Relaxed structures: amorphous Ge24Sb8Te68

A learned potential made each cell by melting and quenching, and DFT then relaxed it at 0 K.

A cell of the glass, with its volume free (Ge24Sb8Te68), relaxed in r2SCAN+rVV10:
100
Lattice="15.1094 0 0 0 15.1094 0 0 0 15.1094" pbc="T T T"
Ge 4.235 3.523 0.323
Sb 2.652 7.429 0.577
Te 3.196 14.913 0.634
Te 8.913 0.812 0.808
Te 13.795 9.985 0.784
Te 10.313 6.017 0.871
Te 0.891 2.509 1
Te 6.15 12.813 0.951
Te 14.564 6.585 1.133
Te 10.463 12.596 1.556
Te 7.711 8.896 1.859
Te 4.443 5.706 2.026
Te 2.855 10.771 1.967
Ge 8.112 11.52 2.03
Te 4.76 1.623 2.318
Te 13.407 2.76 2.294
Ge 0.322 11.148 2.485
Te 11.764 10.365 2.641
Te 14.804 13.712 2.574
Ge 11.671 0.45 2.745
Sb 8.043 2.697 2.691
Ge 2.98 3.486 3.544
Te 11.477 6.883 3.647
Te 10.644 2.747 3.852
Ge 9.144 8.063 3.95
Te 0.45 5.63 4.387
Te 7.336 0.695 4.646
Ge 14.707 3.138 4.614
Te 7.274 6.416 4.641
Ge 2.75 10.492 4.62
Te 7.63 11.912 4.563
Te 1.455 1.364 4.807
Te 0.207 9.936 4.769
Te 11.675 14.413 5.181
Te 9.7 10.237 5.411
Te 3.812 8.301 5.474
Te 3.425 12.89 5.501
Te 4.55 4.328 5.689
Ge 9.46 0.278 6.178
Te 8.918 4.657 6.219
Te 12.232 8.052 6.284
Sb 6.28 9.215 6.531
Te 13.008 3.009 6.578
Te 1.004 6.073 7.066
Te 14.549 13.774 7.055
Te 12.951 11.494 7.254
Te 4.647 0.466 7.401
Sb 6.936 2.92 7.435
Sb 2.995 2.78 7.465
Ge 1.855 12.865 7.633
Te 8.735 13.276 7.695
Sb 9.395 7.237 7.874
Te 9.715 2.188 8.025
Sb 13.392 5.995 8.009
Ge 14.828 1.787 8.254
Te 5.584 11.067 8.539
Te 6.508 7.178 8.554
Te 1.861 10.532 8.759
Ge 14.399 10.574 9.234
Te 11.339 14.379 9.259
Te 2.858 14.598 9.359
Te 0.443 4.116 9.699
Te 9.654 9.672 9.714
Te 7.262 14.388 9.792
Te 3.891 4.049 9.908
Te 10.501 5.624 9.926
Te 13.868 8.117 9.936
Te 6.649 3.723 10.131
Te 12.817 1.566 10.184
Ge 6.821 9.384 10.285
Te 3.447 7.692 10.527
Ge 9.489 14.924 11.068
Te 13.649 11.896 11.367
Ge 0.594 13.555 11.372
Ge 10.208 7.757 11.451
Ge 1.038 7.031 11.679
Ge 14.359 0.487 12.031
Te 9.603 2.284 11.995
Te 0.954 2.514 12.007
Te 4.372 11.951 12.12
Ge 3.482 9.483 12.406
Te 6.241 14.96 12.794
Te 8.543 11.092 12.882
Te 8.176 7.375 12.986
Te 13.416 4.451 13.052
Te 12.172 8.558 13.067
Te 1.039 9.302 13.243
Te 9.92 13.479 13.253
Te 3.818 1.061 13.351
Te 2.537 5.425 13.596
Ge 7.756 1.805 13.787
Ge 6.072 11.212 13.973
Te 1.252 13.074 13.971
Te 12.763 0.654 14.11
Te 6.633 4.059 14.285
Te 5.108 8.661 14.396
Ge 12.482 6.368 14.573
Ge 0.297 4.619 14.739
Ge 9.737 8.565 14.929
Sb 13.734 13.265 15.075

A cell of the glass, with its volume free (Ge24Sb8Te68), relaxed in r2SCAN+rVV10:
100
Lattice="15.1343 0 0 0 15.1343 0 0 0 15.1343" pbc="T T T"
Te 5.256 1.405 0.206
Te 4.391 4.818 0.296
Te 7.106 12.487 0.273
Te 10.914 10.455 1.028
Te 11.973 7.133 1.191
Te 6.633 8.553 1.168
Te 10.985 13.208 1.169
Ge 12.937 4.609 1.277
Sb 7.44 15.098 1.286
Ge 4.387 7.309 1.366
Te 3.45 11.273 1.415
Te 1.633 5.039 1.521
Te 11.321 2.638 1.837
Te 1.5 2.293 1.962
Te 0.233 13.702 2.35
Te 0.209 9.27 2.471
Ge 5.898 11.767 2.585
Ge 2.869 9.014 2.79
Ge 12.814 13.452 3.041
Te 7.338 2.686 3.24
Te 14.385 5.008 3.41
Te 5.393 14.404 3.374
Te 8.939 6.016 3.465
Ge 13.398 7.596 3.599
Ge 4.837 6.023 3.672
Te 10.055 8.395 4.337
Te 4.959 3.504 4.397
Ge 15.105 0.124 4.549
Te 12.501 0.448 4.536
Sb 7.503 9.78 4.518
Te 12.657 11.324 4.641
Te 9.023 12.478 4.562
Te 1.673 2.084 4.728
Sb 0.39 11.386 4.85
Te 10.683 4.361 4.852
Te 2.482 6.154 4.932
Te 3.617 10.224 5.068
Te 8.509 1.331 5.35
Ge 7.178 14.166 5.297
Te 6.306 7.103 5.696
Ge 3.239 13.741 5.834
Ge 3.834 7.886 6.326
Te 0.59 13.841 6.702
Te 8.012 10.855 7.047
Te 4.33 0.814 7.116
Te 14.48 6.593 7.24
Te 13.271 2.518 7.317
Te 12.079 12.965 7.339
Te 10.239 5.32 7.422
Te 0.446 10.118 7.415
Ge 6.142 14.072 7.616
Te 11.563 8.868 8.024
Ge 12.701 4.915 8.14
Te 4.192 12.299 8.073
Te 2.257 3.52 8.29
Ge 13.244 10.874 8.346
Te 10.953 1.432 8.381
Te 6.398 8.98 8.608
Te 7.029 3.085 8.768
Ge 1.321 5.891 8.833
Te 3.061 7.888 8.83
Te 8.243 14.197 9.163
Te 5.406 5.268 9.379
Sb 2.613 14.382 9.513
Te 11.825 14.395 9.849
Ge 7.717 6.689 9.883
Ge 12.325 7.881 10.341
Te 15.069 1.144 10.391
Sb 9.816 10.851 10.41
Te 12.247 5.306 10.677
Te 8.81 3.756 10.767
Ge 7.247 10.058 10.857
Te 13.38 11.424 10.888
Te 4.593 0.771 10.99
Sb 2.069 2.954 11.091
Te 14.666 8.85 11.189
Te 0.888 5.808 11.377
Te 5.552 11.869 11.483
Te 1.926 12.724 11.807
Ge 7.379 13.877 11.765
Ge 4.21 7.465 11.973
Te 10.517 8.666 12.056
Te 6.942 7.853 12.335
Ge 0.324 14.707 12.448
Te 4.661 4.848 12.535
Te 9.51 12.455 12.65
Sb 7.112 2.801 12.877
Te 12.264 2.586 12.975
Sb 4.081 14.585 13.509
Te 9.066 0.731 13.714
Te 13.348 14.036 13.82
Ge 12.474 10.412 13.903
Te 1.798 0.98 14.092
Te 13.611 7.922 14.088
Te 14.306 4.038 14.245
Te 3.008 8.36 14.178
Ge 10.257 2.856 14.627
Te 8.408 4.691 14.561
Ge 5.096 10.177 14.569
Te 14.708 11.886 14.889

A cell of the glass, with its volume free (Ge24Sb8Te68), relaxed in r2SCAN+rVV10:
100
Lattice="15.0561 0 0 0 15.0561 0 0 0 15.0561" pbc="T T T"
Te 13.829 1.019 0.044
Ge 3.206 6.306 0.246
Te 9.163 11.545 0.215
Te 10.015 3.219 0.618
Te 5.512 5.173 0.587
Te 8.372 7.394 0.625
Ge 12.446 13.46 1.148
Te 2.969 2.743 1.189
Te 5.108 13.985 1.336
Sb 8.415 0.964 1.369
Te 14.682 7.421 1.356
Ge 0.882 1.061 1.74
Ge 0.345 10.072 1.673
Ge 12.083 2.1 1.772
Te 1.544 13.545 1.794
Te 5.419 9.871 2.204
Te 11.474 10.858 2.277
Ge 4.577 1.179 2.576
Te 2.095 6.804 2.574
Ge 7.752 8.895 2.682
Te 10.829 0.233 3.09
Te 13.337 3.973 3.077
Te 11.144 6.785 3.123
Te 14.165 13.523 3.225
Sb 8.828 5.169 3.305
Te 6.844 2.195 3.368
Ge 9.313 10.505 3.757
Ge 0.02 2.188 3.87
Te 13.729 9.966 3.893
Te 7.948 12.662 4.168
Te 4.873 6.32 4.358
Sb 5.294 11.641 4.394
Te 3.238 0.769 4.788
Te 7.494 7.322 4.909
Te 2.109 3.299 5.031
Te 2.042 9.615 4.981
Te 9.892 3.548 5.376
Sb 12.11 7.784 5.646
Te 11.804 12.822 5.584
Te 14.689 5.901 5.772
Ge 3.935 8.14 6.055
Te 9.711 9.477 6.107
Te 14.202 1.394 6.202
Sb 11.507 0.441 6.319
Te 5.769 9.948 6.661
Te 0.725 13.485 6.688
Te 7.987 15.004 6.724
Ge 8.042 2.595 6.991
Te 5.681 3.652 7.027
Ge 1.401 11.047 7.109
Te 5.317 14.379 7.089
Ge 13.396 12.57 7.72
Sb 13.031 4.526 7.839
Ge 0.52 7.453 7.772
Te 10.903 6.445 7.894
Te 14.266 9.913 8.019
Te 3.092 6.711 8.084
Te 2.726 1.264 8.814
Te 7.699 7.239 8.971
Te 12.467 14.83 8.991
Te 3.097 10.837 9.089
Te 11.127 10.901 9.183
Ge 5.056 2.371 9.255
Te 9.002 3.072 9.423
Te 8.832 12.42 9.41
Te 1.205 3.593 9.521
Te 14.361 6.119 9.78
Te 5.292 13.368 9.942
Ge 9.767 14.947 9.958
Te 5.708 8.561 10.343
Ge 7.541 5.031 10.377
Te 6.7 0.68 10.47
Te 12.201 3.034 10.696
Te 5.022 4.443 10.946
Ge 2.667 14.021 10.899
Ge 1.191 11.02 10.974
Te 14.475 12.999 11.055
Te 14.758 2.63 11.696
Sb 11.225 5.768 11.671
Te 2.718 7.915 11.734
Te 12.353 11.144 11.651
Te 0.073 8.805 11.952
Te 9.539 8.885 11.985
Ge 9.063 12.333 12.491
Te 10.158 14.766 12.613
Te 8.711 4.948 12.701
Te 3.031 0.718 12.892
Te 6.883 8.776 12.889
Te 2.7 11.927 12.96
Te 6.306 12.655 12.979
Ge 4.593 3.382 13.781
Ge 14.74 6.622 13.796
Te 6.903 1.938 13.941
Te 1.6 4.731 13.912
Ge 5.322 14.892 13.925
Ge 0.572 13.339 14.08
Te 3.555 8.686 14.234
Te 12.304 5.575 14.264
Sb 10.493 9.137 14.68
Te 13.871 11.31 14.814

A cell of the glass, with its volume free (Ge24Sb8Te68), relaxed in r2SCAN+rVV10:
100
Lattice="15.0546 0 0 0 15.0546 0 0 0 15.0546" pbc="T T T"
Ge 4.822 2.372 0.049
Te 11.481 3.368 0.279
Te 0.146 12.418 0.252
Ge 8.819 11.386 0.441
Te 11.755 6.091 0.717
Sb 7.932 14.91 0.744
Ge 2.081 4.399 0.757
Te 8.394 8.846 0.801
Te 12.288 13.661 0.774
Te 12.221 9.571 1.399
Te 0.582 6.359 1.562
Ge 14.885 10.007 1.558
Te 4.616 10.893 1.669
Te 13.687 2.574 1.75
Te 8.374 5.401 1.803
Sb 3.517 13.576 1.897
Te 4.715 6.591 2.431
Ge 11.756 11.805 2.6
Te 6.705 3.354 2.736
Te 5.821 15.022 2.704
Te 9.176 12.289 2.887
Te 1.469 1.204 3.017
Te 3.15 3.567 3.023
Te 9.184 2.053 3.322
Te 2.681 10.193 3.598
Ge 2.464 7.404 3.821
Ge 9.362 5.966 4.18
Te 9.918 8.48 4.365
Te 13.319 12.365 4.578
Ge 5.815 7.259 4.684
Te 6.558 9.794 4.801
Te 12.017 0.958 4.919
Te 11.774 5.053 4.889
Te 14.911 8.652 4.891
Te 0.235 4.235 5.552
Sb 7.996 0.959 5.661
Te 1.714 0.952 5.874
Te 7.429 5.54 5.874
Sb 12.523 9.912 5.961
Te 4.537 13.618 6.045
Te 10.154 14.266 6.046
Ge 4.203 10.065 6.269
Te 3.877 7.265 6.4
Ge 11.491 2.989 6.525
Ge 14.723 6.612 6.495
Te 4.285 3.294 6.592
Te 7.139 12.793 6.746
Sb 8.412 8.51 6.914
Te 14.571 14.739 7.127
Ge 1.985 4.32 7.527
Te 12.321 6.977 7.505
Te 9.106 2.797 7.579
Te 9.886 10.806 7.883
Te 1.469 11.108 7.961
Ge 13.923 10.664 8.188
Ge 3.704 14.393 8.37
Ge 4.103 1.783 8.732
Te 13.078 3.064 8.671
Te 1.132 6.609 8.657
Te 5.808 9.48 8.68
Ge 1.332 13.639 8.69
Ge 7.163 11.767 9.287
Te 9.28 6.934 9.395
Te 1.732 2.6 9.53
Te 12.682 12.587 9.457
Te 13.688 8.432 9.623
Sb 10.831 1.104 9.945
Te 6.279 2.436 9.989
Ge 10.534 9.253 10.087
Te 4.7 5.594 10.33
Ge 3.772 10.381 10.35
Te 4.903 13.141 10.322
Sb 11.977 4.95 10.561
Ge 6.844 7.576 11.012
Te 8.696 14.377 10.965
Te 3.068 7.755 11.225
Te 1.073 14.216 11.235
Te 9.826 3.304 11.425
Ge 6.262 0.48 11.902
Te 8.555 10.021 11.912
Te 0.818 10.235 11.93
Ge 3.043 4.183 12.008
Sb 13.949 12.648 12.031
Te 13.904 3.517 12.201
Te 12.402 0.291 12.335
Te 0.718 5.527 12.45
Te 4.996 9.232 12.639
Te 3.344 1.646 12.764
Te 7.679 5.902 13.08
Te 11.706 7.322 13.325
Ge 9.95 14.615 13.334
Ge 9.118 7.986 13.513
Te 10.933 12.051 13.911
Te 7.326 2.053 14.013
Te 3.642 13.876 14.127
Te 2.444 11.003 14.238
Te 4.224 5.042 14.37
Te 6.803 12.65 14.401
Te 0.705 8.34 14.497
Te 0.756 2.213 14.972

A cell of the glass, with its volume free (Ge24Sb8Te68), relaxed in r2SCAN+rVV10:
100
Lattice="15.2061 0 0 0 15.2061 0 0 0 15.2061" pbc="T T T"
Te 11.519 3.11 0.222
Te 1.04 12.958 0.218
Te 3.716 8.949 0.874
Te 6.569 11.561 0.915
Te 13.146 9.102 1.221
Te 8.374 4.659 1.26
Ge 6.06 5.799 1.42
Te 13.246 5.074 1.505
Ge 4.539 3.887 1.583
Te 8.87 9.094 1.739
Te 2.02 4.485 1.847
Te 12.719 12.434 1.751
Sb 4.131 0.235 1.918
Te 12.872 15.204 1.861
Te 1.358 0.843 2.473
Ge 0.048 12.272 2.591
Te 8.112 14.931 2.607
Ge 11.173 8.451 2.843
Ge 6.49 12.917 3.206
Te 5.981 7.496 3.38
Te 11.11 5.904 3.469
Sb 2.705 6.916 3.538
Sb 9.852 11.866 3.521
Te 5.182 2.305 3.574
Te 15.064 7.682 3.853
Te 4.065 13.462 3.893
Ge 0.609 10.201 4.059
Ge 2.345 3.009 4.311
Te 0.706 14.117 4.365
Te 14.74 3.446 4.656
Te 3.156 9.884 4.756
Te 11.483 9.996 4.929
Te 7.445 11.35 5.019
Te 10.462 14.225 4.99
Ge 6.507 6.054 5.609
Te 9.141 6.897 5.683
Te 3.134 5.313 5.794
Ge 0.284 5.789 6.356
Te 14.966 11.135 6.394
Te 11.503 3.241 6.581
Te 2.78 1.591 6.812
Te 7.445 3.084 6.763
Ge 0.293 2.314 6.895
Te 5.501 8.26 6.895
Te 12.764 6.798 7.135
Ge 9.449 4.763 7.178
Ge 2.047 10.058 7.154
Te 11.434 13.014 7.306
Sb 9.511 1.222 7.475
Te 13.938 0.366 7.641
Te 3.013 13.82 7.557
Te 7.143 14.213 7.874
Te 1.529 7.737 8.308
Te 8.185 10.17 8.338
Ge 9.137 12.603 8.455
Te 0.242 4.182 8.698
Te 3.571 11.308 8.775
Ge 0.688 14.301 8.77
Ge 12.645 4.716 8.948
Sb 14.043 8.551 8.924
Te 10.61 9.215 9.164
Te 4.462 4.961 9.358
Te 5.752 7.455 9.505
Te 9.556 5.456 9.613
Te 14.887 12.241 9.944
Ge 7.179 3.659 10.023
Ge 7.147 0.095 10.319
Te 9.363 1.587 10.354
Te 5.196 1.647 10.699
Te 1.559 0.603 10.773
Te 9.943 13.088 10.927
Te 13.821 6.62 11.007
Ge 10.426 10.534 11.371
Ge 1.355 7.112 11.516
Te 3.058 4.984 11.733
Te 1.836 13.048 11.817
Sb 14.35 1.706 11.866
Te 6.939 13.192 11.912
Te 2.293 10.002 12.222
Te 7.31 5.083 12.498
Te 12.788 10.462 12.499
Te 8.374 9.595 12.819
Te 13.003 14.669 12.818
Te 11.643 4.558 13.042
Te 9.827 6.861 13.19
Te 4.477 14.114 13.155
Te 9.165 1.427 13.938
Te 0.929 6.47 14.171
Ge 11.75 8.719 14.17
Ge 13.325 6.492 14.283
Te 0.497 1.968 14.356
Ge 7.429 3.312 14.436
Te 4.279 11.527 14.37
Te 5.314 7.184 14.514
Te 4.882 2.597 14.55
Sb 1.209 9.323 14.716
Te 10.185 12.939 14.748
Ge 9.912 10.291 14.859
Sb 7.64 14.206 15.035
Ge 14.457 14.945 14.986

A cell of the glass, with its volume free (Ge24Sb8Te68), relaxed in r2SCAN+rVV10:
100
Lattice="15.096 0 0 0 15.096 0 0 0 15.096" pbc="T T T"
Te 1.229 4.71 0.293
Te 1.386 9.101 0.292
Te 14.186 14.418 0.251
Ge 4.575 11.381 0.567
Te 12.454 8.009 0.709
Ge 3.471 7.395 0.929
Ge 11.257 1.908 1.059
Te 2.159 12.322 1.197
Te 6.34 13.139 1.371
Te 10.304 14.605 1.615
Te 2.621 15.052 1.69
Te 5.26 9.239 1.855
Ge 4.694 3.428 2.03
Te 5.668 5.785 2.435
Te 9.603 10.744 2.487
Te 2.08 3.66 2.77
Ge 10.89 8.45 2.767
Ge 0.462 9.088 2.787
Te 9.077 6.582 2.906
Te 12.239 3.324 3.005
Te 13.937 11.137 3.082
Te 6.129 1.699 3.385
Sb 2.615 6.454 3.742
Te 14.887 6.7 3.685
Sb 6.638 11.772 3.845
Ge 4.056 0.166 3.896
Te 14.383 0.107 4.188
Sb 10.879 12.611 4.22
Te 2.524 9.751 4.31
Sb 1.09 12.359 4.455
Sb 10.373 2.48 4.901
Te 8.406 13.727 4.939
Te 12.001 8.248 5.094
Te 4.475 13.123 5.318
Te 3.07 1.931 5.6
Te 7.006 4.88 5.664
Sb 9.308 6.844 5.713
Te 12.146 0.385 5.94
Ge 0.49 1.675 5.968
Te 14.883 4.103 6.058
Te 7.859 9.396 6.178
Te 2.856 6.109 6.548
Te 5.392 7.514 6.502
Te 11.3 4.462 6.679
Te 11.702 10.907 6.767
Te 6.885 1.304 7.216
Sb 1.636 9.027 7.24
Te 0.466 11.891 7.193
Te 4.258 10.051 7.366
Ge 7.343 3.75 7.991
Ge 2.314 14.005 7.972
Te 13.741 6.935 8.225
Te 9.712 9.553 8.266
Te 0.079 0.558 8.374
Te 11.877 13.173 8.573
Te 10.665 1.046 8.677
Ge 9.788 3.575 8.664
Te 8.33 12.798 9.03
Ge 8.23 0.267 9.217
Te 4.047 1.226 9.521
Te 13.502 9.473 9.489
Te 5.575 12.742 9.544
Te 5.676 4.869 9.647
Te 1.933 4.868 9.787
Ge 1.643 2.231 9.877
Ge 7.753 6.629 9.902
Te 2.343 8.263 10.131
Ge 14.517 5.431 10.216
Te 13.283 3.166 10.367
Te 2.414 12.692 10.36
Te 6.43 8.891 10.631
Te 10.846 4.346 10.963
Te 13.885 12.32 10.966
Te 7.506 1.576 11.308
Ge 0.115 8.778 11.369
Sb 11.125 12.019 11.548
Ge 3.144 14.904 11.534
Te 10.551 8.567 11.766
Te 7.984 5.237 12.208
Ge 5.797 12.459 12.154
Te 1.092 1.236 12.265
Te 11.194 14.874 12.403
Te 14.33 6.617 12.522
Ge 8.151 9.471 12.488
Te 0.047 10.795 13.013
Te 8.181 12.05 13.131
Te 4.478 10.459 13.185
Ge 2.988 4.337 13.35
Ge 8.678 0.419 13.466
Te 4.34 6.797 13.533
Ge 9.682 6.777 13.507
Te 4.833 14.502 13.465
Te 11.396 11.157 14.31
Te 13.403 1.832 14.623
Te 4.954 2.909 14.599
Te 9.327 2.87 14.711
Ge 6.442 5.576 14.726
Ge 11.779 13.651 14.704
Te 7.981 8.229 14.887
Te 11.352 5.54 15.083
